Relaxed crystal structures

AgCuPdO2 (I4/mmm), relaxed in r2SCAN:
{"group": "I4/mmm", "cell": {"a": 3.862, "c": 16.593}, "sites": [["Ag", "4e", 0, 0, 0.2126], ["Cu", "4e", 0, 0, 0.3721], ["Pd", "4c", 0, 0.5, 0], ["O", "8g", 0, 0.5, 0.1214]]}

AgCuPdO2 (C2/m), relaxed in r2SCAN:
{"group": "C2/m", "cell": {"a": 10.763, "b": 3.012, "c": 8.561, "beta": 114.43}, "sites": [["Pd", "4i", 0.0086, 0, 0.2332], ["O", "4i", 0.6534, 0, 0.2908], ["O", "4i", 0.3664, 0, 0.1569], ["Cu", "4i", 0.6494, 0, 0.0694], ["Ag", "4i", 0.6386, 0, 0.5685]]}

AgCuPdO2 (P2), relaxed in r2SCAN:
{"group": "P2", "cell": {"a": 4.184, "b": 14.631, "c": 4.185, "beta": 88.71}, "sites": [["Cu", "1a", 0, 0, 0], ["Pd", "1d", 0.5, -0.0055, 0.5], ["Cu", "1b", 0, 0.1782, 0.5], ["Pd", "1c", 0.5, 0.178, 0], ["Cu", "1a", 0, 0.3587, 0], ["Pd", "1d", 0.5, 0.358, 0.5], ["Cu", "1b", 0, 0.5378, 0.5], ["Pd", "1c", 0.5, 0.5378, 0], ["O", "2e", 0.2323, 0.088, 0.2489], ["O", "2e", 0.2323, 0.2686, 0.25], ["O", "2e", 0.2315, 0.4468, 0.2542], ["O", "2e", 0.2369, 0.6237, 0.2624], ["Ag", "1a", 0, 0.7376, 0], ["Ag", "1d", 0.5, 0.7379, 0.5], ["Ag", "1b", 0, 0.8715, 0.5], ["Ag", "1c", 0.5, 0.8714, 0]]}

AgCuPdO2 (P2), relaxed in r2SCAN:
{"group": "P2", "cell": {"a": 4.236, "b": 4.208, "c": 14.909, "beta": 90.93}, "sites": [["O", "1a", 0, 0.233, 0], ["O", "1c", 0.5, 0.7634, 0], ["Cu", "2e", 0.2591, -0.0036, 0.0877], ["Pd", "2e", 0.757, 0.4967, 0.0879], ["O", "2e", 0.0157, 0.2307, 0.1715], ["O", "2e", 0.5044, 0.7491, 0.1792], ["Cu", "2e", 0.7437, -0.0269, 0.2611], ["Pd", "2e", 0.2577, 0.4886, 0.2652], ["O", "2e", -0.0151, 0.2072, 0.3434], ["Ag", "2e", 0.7193, 0.4907, 0.4324], ["Ag", "2e", 0.277, 0.9344, 0.4308]]}

AgCuPdO2 (P2), relaxed in r2SCAN:
{"group": "P2", "cell": {"a": 4.154, "b": 14.817, "c": 4.154, "beta": 88.03}, "sites": [["Pd", "1a", 0, 0, 0], ["Pd", "1d", 0.5, 0.0001, 0.5], ["Cu", "1b", 0, 0.1866, 0.5], ["Pd", "1c", 0.5, 0.1858, 0], ["Cu", "1a", 0, 0.3649, 0], ["Pd", "1d", 0.5, 0.3653, 0.5], ["Cu", "1b", 0, 0.5403, 0.5], ["Cu", "1c", 0.5, 0.5399, 0], ["O", "2e", 0.2404, 0.0968, 0.2582], ["O", "2e", 0.2348, 0.2768, 0.2506], ["O", "2e", 0.2413, 0.4537, 0.2424], ["O", "2e", 0.2501, 0.6205, 0.2483], ["Ag", "1a", 0, 0.7355, 0], ["Ag", "1d", 0.5, 0.7352, 0.5], ["Ag", "1b", 0, 0.87, 0.5], ["Ag", "1c", 0.5, 0.8696, 0]]}

AgCuPdO2 (P2), relaxed in r2SCAN:
{"group": "P2", "cell": {"a": 4.171, "b": 58.234, "c": 4.191, "beta": 89.5}, "sites": [["Pd", "1a", 0, -0.0001, 0], ["Pd", "1d", 0.5, 0, 0.5], ["Cu", "1b", 0, 0.0469, 0.5], ["Pd", "1c", 0.5, 0.0469, 0], ["Cu", "1a", 0, 0.0921, 0], ["Pd", "1d", 0.5, 0.0922, 0.5], ["Cu", "1b", 0, 0.1374, 0.5], ["Pd", "1c", 0.5, 0.1374, 0], ["Cu", "1a", 0, 0.1826, 0], ["Pd", "1d", 0.5, 0.1826, 0.5], ["Cu", "1b", 0, 0.2278, 0.5], ["Pd", "1c", 0.5, 0.2278, 0], ["Cu", "1a", 0, 0.273, 0], ["Pd", "1d", 0.5, 0.273, 0.5], ["Cu", "1b", 0, 0.3182, 0.5], ["Pd", "1c", 0.5, 0.3182, 0], ["Cu", "1a", 0, 0.3634, 0], ["Pd", "1d", 0.5, 0.3634, 0.5], ["Cu", "1b", 0, 0.4086, 0.5], ["Pd", "1c", 0.5, 0.4086, 0], ["Cu", "1a", 0, 0.4538, 0], ["Pd", "1d", 0.5, 0.4538, 0.5], ["Cu", "1b", 0, 0.499, 0.5], ["Pd", "1c", 0.5, 0.499, 0], ["Cu", "1a", 0, 0.5442, 0], ["Pd", "1d", 0.5, 0.5442, 0.5], ["Cu", "1b", 0, 0.5894, 0.5], ["Pd", "1c", 0.5, 0.5893, 0], ["Cu", "1a", 0, 0.6346, 0], ["Pd", "1d", 0.5, 0.6346, 0.5], ["Cu", "1b", 0, 0.6792, 0.5], ["Cu", "1c", 0.5, 0.6786, 0], ["O", "2e", 0.2416, 0.0244, 0.2571], ["O", "2e", 0.2338, 0.0696, 0.2504], ["O", "2e", 0.2333, 0.1147, 0.25], ["O", "2e", 0.2332, 0.16, 0.2501], ["O", "2e", 0.2332, 0.2051, 0.2501], ["O", "2e", 0.2332, 0.2504, 0.2501], ["O", "2e", 0.2332, 0.2955, 0.2501], ["O", "2e", 0.2332, 0.3408, 0.2501], ["O", "2e", 0.2332, 0.3859, 0.2501], ["O", "2e", 0.2332, 0.4312, 0.2501], ["O", "2e", 0.2333, 0.4763, 0.2501], ["O", "2e", 0.2332, 0.5216, 0.2501], ["O", "2e", 0.233, 0.5667, 0.2504], ["O", "2e", 0.2345, 0.612, 0.2493], ["O", "2e", 0.2429, 0.6572, 0.2409], ["O", "2e", 0.2562, 0.6991, 0.242], ["Ag", "1a", 0, 0.7283, 0], ["Ag", "1d", 0.5, 0.7282, 0.5], ["Ag", "1b", 0, 0.7619, 0.5], ["Ag", "1c", 0.5, 0.7618, 0], ["Ag", "1a", 0, 0.796, 0], ["Ag", "1d", 0.5, 0.796, 0.5], ["Ag", "1b", 0, 0.8303, 0.5], ["Ag", "1c", 0.5, 0.8302, 0], ["Ag", "1a", 0, 0.8646, 0], ["Ag", "1d", 0.5, 0.8646, 0.5], ["Ag", "1b", 0, 0.899, 0.5], ["Ag", "1c", 0.5, 0.899, 0], ["Ag", "1a", 0, 0.9332, 0], ["Ag", "1d", 0.5, 0.9332, 0.5], ["Ag", "1b", 0, 0.9672, 0.5], ["Ag", "1c", 0.5, 0.9672, 0]]}

AgCuPdO2 (P1), relaxed in r2SCAN:
{"group": "P1", "cell": {"a": 2.934, "b": 5.191, "c": 17.096, "alpha": 92.63, "beta": 91.58, "gamma": 95.62}, "sites": [["Ag", "1a", 0, 0, 0], ["Ag", "1a", 0.1982, 0.533, 0.9247], ["Ag", "1a", 0.5102, 0.0711, 0.8592], ["Ag", "1a", 0.7106, 0.5952, 0.7888], ["Cu", "1a", 0.2027, 0.0138, 0.3329], ["Cu", "1a", 0.2621, 0.0767, 0.6809], ["Cu", "1a", 0.6895, 0.4985, 0.2489], ["Cu", "1a", 0.7509, 0.5617, 0.604], ["Pd", "1a", 0.1769, 0.9809, 0.1642], ["Pd", "1a", 0.2359, 0.0457, 0.5123], ["Pd", "1a", 0.684, 0.4606, 0.057], ["Pd", "1a", 0.7193, 0.5299, 0.4223], ["O", "1a", 0.6313, 0.717, 0.1621], ["O", "1a", 0.6664, 0.7655, 0.3313], ["O", "1a", 0.695, 0.7832, 0.514], ["O", "1a", 0.7195, 0.8347, 0.6806], ["O", "1a", 0.722, 0.2444, 0.165], ["O", "1a", 0.7387, 0.2617, 0.3324], ["O", "1a", 0.7777, 0.309, 0.5147], ["O", "1a", 0.8043, 0.3193, 0.6826]]}

AgCuPdO2 (C2/m), relaxed in r2SCAN:
{"group": "C2/m", "cell": {"a": 30.782, "b": 2.87, "c": 5.883, "beta": 99.94}, "sites": [["Pd", "4i", 0.0449, 0, 0.157], ["Cu", "4i", 0.5428, 0, 0.6504], ["O", "4i", 0.0662, 0, 0.4981], ["O", "4i", 0.0201, 0, 0.8138], ["Pd", "4i", 0.139, 0, 0.457], ["Cu", "4i", 0.6323, 0, 0.9569], ["O", "4i", 0.1573, 0, 0.8024], ["O", "4i", 0.1094, 0, 0.1193], ["Ag", "4i", 0.2112, -0.5, 0.3436], ["Ag", "4i", 0.2217, -0.5, 0.8297]]}

AgCuPdO2 (P-1), relaxed in r2SCAN:
{"group": "P-1", "cell": {"a": 6.641, "b": 5.907, "c": 29.109, "alpha": 87.25, "beta": 88.53, "gamma": 63.81}, "sites": [["Cu", "2i", 0.118, 0.1793, 0.0449], ["Pd", "2i", 0.1181, 0.6793, 0.0449], ["Cu", "2i", 0.6179, 0.6793, 0.0449], ["Pd", "2i", 0.618, 0.1793, 0.0449], ["Pd", "2i", 0.3545, 0.0379, 0.1347], ["Cu", "2i", 0.3538, 0.5375, 0.1349], ["Pd", "2i", 0.8538, 0.5381, 0.1347], ["Cu", "2i", 0.854, 0.0382, 0.1347], ["Cu", "2i", 0.5913, 0.8968, 0.2248], ["Pd", "2i", 0.5913, 0.3958, 0.2248], ["Cu", "2i", 0.086, 0.4, 0.2231], ["Pd", "2i", 0.0884, 0.8982, 0.2238], ["Pd", "2i", 0.8125, 0.7584, 0.3187], ["Cu", "2i", 0.8174, 0.2645, 0.3172], ["Pd", "2i", 0.32, 0.259, 0.3137], ["Cu", "2i", 0.3124, 0.7646, 0.3111], ["O", "2i", 0.4244, 0.0117, 0.0667], ["O", "2i", 0.4332, 0.5236, 0.0697], ["O", "2i", 0.8116, 0.3469, 0.0231], ["O", "2i", 0.803, 0.8349, 0.0202], ["O", "2i", 0.6693, 0.8824, 0.1595], ["O", "2i", 0.66, 0.3707, 0.1567], ["O", "2i", 0.0389, 0.1937, 0.11], ["O", "2i", 0.0476, 0.7054, 0.1129], ["O", "2i", 0.896, 0.73, 0.2461], ["O", "2i", 0.906, 0.2428, 0.2475], ["O", "2i", 0.285, 0.0646, 0.2026], ["O", "2i", 0.275, 0.5511, 0.2], ["O", "2i", 0.135, 0.6056, 0.3378], ["O", "2i", 0.1172, 0.0967, 0.3357], ["O", "2i", 0.5048, 0.9133, 0.2898], ["O", "2i", 0.5212, 0.4227, 0.2934], ["Ag", "2i", 0.6354, 0.5834, 0.3937], ["Ag", "2i", 0.6321, 0.0827, 0.3927], ["Ag", "2i", 0.1179, 0.3379, 0.4033], ["Ag", "2i", 0.1202, 0.8401, 0.4031], ["Ag", "2i", 0.8667, 0.7001, 0.4674], ["Ag", "2i", 0.8649, 0.1991, 0.4673], ["Ag", "2i", 0.3864, 0.4402, 0.4642], ["Ag", "2i", 0.3859, 0.9415, 0.4644]]}

AgCuPdO2 (P-1), relaxed in r2SCAN:
{"group": "P-1", "cell": {"a": 6.556, "b": 5.882, "c": 14.945, "alpha": 84.23, "beta": 86.12, "gamma": 63.91}, "sites": [["Cu", "2i", 0.112, 0.1719, 0.0889], ["Pd", "2i", 0.1116, 0.6699, 0.0895], ["Cu", "2i", 0.6068, 0.6745, 0.0858], ["Pd", "2i", 0.6097, 0.1725, 0.0873], ["Pd", "2i", 0.3169, 0.0169, 0.2742], ["Cu", "2i", 0.3224, 0.5203, 0.2722], ["Pd", "2i", 0.8255, 0.5177, 0.2652], ["Cu", "2i", 0.8178, 0.0243, 0.2601], ["O", "2i", 0.415, -0.0021, 0.1331], ["O", "2i", 0.4259, 0.5103, 0.1354], ["O", "2i", 0.8084, 0.3448, 0.0432], ["O", "2i", 0.7973, 0.8321, 0.0388], ["O", "2i", 0.6385, 0.8579, 0.3146], ["O", "2i", 0.6204, 0.349, 0.3112], ["O", "2i", 0.0115, 0.1794, 0.2159], ["O", "2i", 0.0291, 0.6868, 0.2236], ["Ag", "2i", 0.1403, 0.8185, 0.4212], ["Ag", "2i", 0.1309, 0.3229, 0.4206], ["Ag", "2i", 0.6436, 0.5705, 0.4443], ["Ag", "2i", 0.6487, 0.0666, 0.4436]]}

AgCuPdO2 (C2/m), relaxed in r2SCAN:
{"group": "C2/m", "cell": {"a": 58.773, "b": 2.956, "c": 5.927, "beta": 90.36}, "sites": [["Ag", "4i", 0.1963, 0, 0.3706], ["Ag", "4i", 0.2023, 0, 0.8782], ["Ag", "4i", 0.2664, 0, 0.8649], ["Ag", "4i", 0.2677, 0, 0.3873], ["Cu", "4i", 0.0227, 0, 0.3788], ["Cu", "4i", 0.0675, 0, 0.1347], ["Cu", "4i", 0.3408, 0, 0.8091], ["Cu", "4i", 0.4337, 0, 0.3642], ["Pd", "4i", 0.1105, 0, 0.9095], ["Pd", "4i", 0.1568, 0, 0.6884], ["Pd", "4i", 0.3885, 0, 0.5961], ["Pd", "4i", 0.4774, 0, 0.1226], ["O", "4i", 0.331, 0, 0.1058], ["O", "4i", 0.3542, 0, 0.5206], ["O", "4i", 0.3763, 0, 0.9061], ["O", "4i", 0.402, 0, 0.2853], ["O", "4i", 0.4227, 0, 0.6738], ["O", "4i", 0.4438, 0, 0.0504], ["O", "4i", 0.4657, 0, 0.4422], ["O", "4i", 0.4888, 0, 0.7997]]}
